Relaxed structures: R-3m RbSmO2(0001) on P-3m1 SnS2(0001)

2 cells of RbSmO2(0001) on 2 of SnS2(0001), with [11-20] along [11-20]; the film is strained by +2.6% and +2.6% in the plane and −1.1% along its normal. The learned potential PET-MAD placed the film on the substrate, for up to three pairs of terminations. DFT then relaxed up to 6 Å on each side of the interface, with the rest of the substrate held and the rest of the film rigid, and the same atoms of each slab alone.

The interface (12 O, 6 Rb, 16 S, 6 Sm and 8 Sn atoms), relaxed in r2SCAN+rVV10:
48
Lattice="3.6639 0 0 0 6.3461 0 0 0 56" pbc="T T F"
S 1.834 1.06 6.906
S 0.002 4.234 6.906
Sn 0.002 0.003 8.37
Sn 1.834 3.176 8.37
S 0 2.118 9.834
S 1.832 5.291 9.834
S 1.832 1.058 12.831
S 0 4.231 12.831
Sn 0 0 14.294
Sn 1.832 3.173 14.294
S 0 2.115 15.758
S 1.832 5.288 15.758
S 1.832 1.058 18.759
S 0 4.231 18.759
Sn 0 0 20.223
Sn 1.832 3.173 20.223
S 0 2.115 21.686
S 1.832 5.288 21.686
S 1.813 1.071 24.679
S 3.644 4.238 24.684
Sn 3.643 0.01 26.13
Sn 1.812 3.177 26.136
S 3.644 2.122 27.625
S 1.81 5.287 27.627
Rb 3.602 4.232 30.498
O 1.763 3.125 32.377
O 3.595 6.129 32.513
Sm 3.594 1.953 33.424
Sm 1.763 5.15 33.587
O 1.763 0.965 34.643
O 3.594 4.045 34.717
Rb 1.762 3.029 36.716
Rb 3.594 6.202 36.716
O 3.593 1.971 38.775
O 1.761 5.144 38.775
Sm 1.762 0.914 39.931
Sm 3.594 4.087 39.931
O 1.763 3.029 41.087
O 3.595 6.202 41.087
Rb 3.594 1.972 43.147
Rb 1.762 5.145 43.147
O 1.76 0.866 45.22
O 3.592 4.117 45.165
Sm 1.76 3.008 46.231
Sm 3.587 6.225 46.356
O 3.595 2.027 47.28
O 1.764 5.05 47.413
Rb 3.595 3.946 49.195

The strained slab of R-3m RbSmO2(0001) alone (12 O, 6 Rb and 6 Sm atoms), relaxed in r2SCAN+rVV10:
24
Lattice="3.6639 0 0 0 6.3461 0 0 0 32" pbc="T T F"
Rb 3.586 4.251 6.676
O 1.755 3.155 8.384
O 3.587 6.136 8.54
Sm 3.586 1.959 9.504
Sm 1.755 5.165 9.667
O 1.754 0.986 10.688
O 3.586 4.048 10.764
Rb 1.756 3.041 12.786
Rb 3.588 6.215 12.786
O 3.587 1.983 14.845
O 1.755 5.156 14.845
Sm 1.755 0.926 16.001
Sm 3.587 4.099 16.001
O 1.757 3.041 17.157
O 3.589 6.214 17.157
Rb 3.588 1.984 19.216
Rb 1.756 5.157 19.216
O 3.586 4.129 21.234
O 1.754 0.878 21.29
Sm 1.753 3.02 22.301
Sm 3.581 6.237 22.425
O 3.589 2.039 23.35
O 1.758 5.062 23.483
Rb 3.589 3.958 25.265
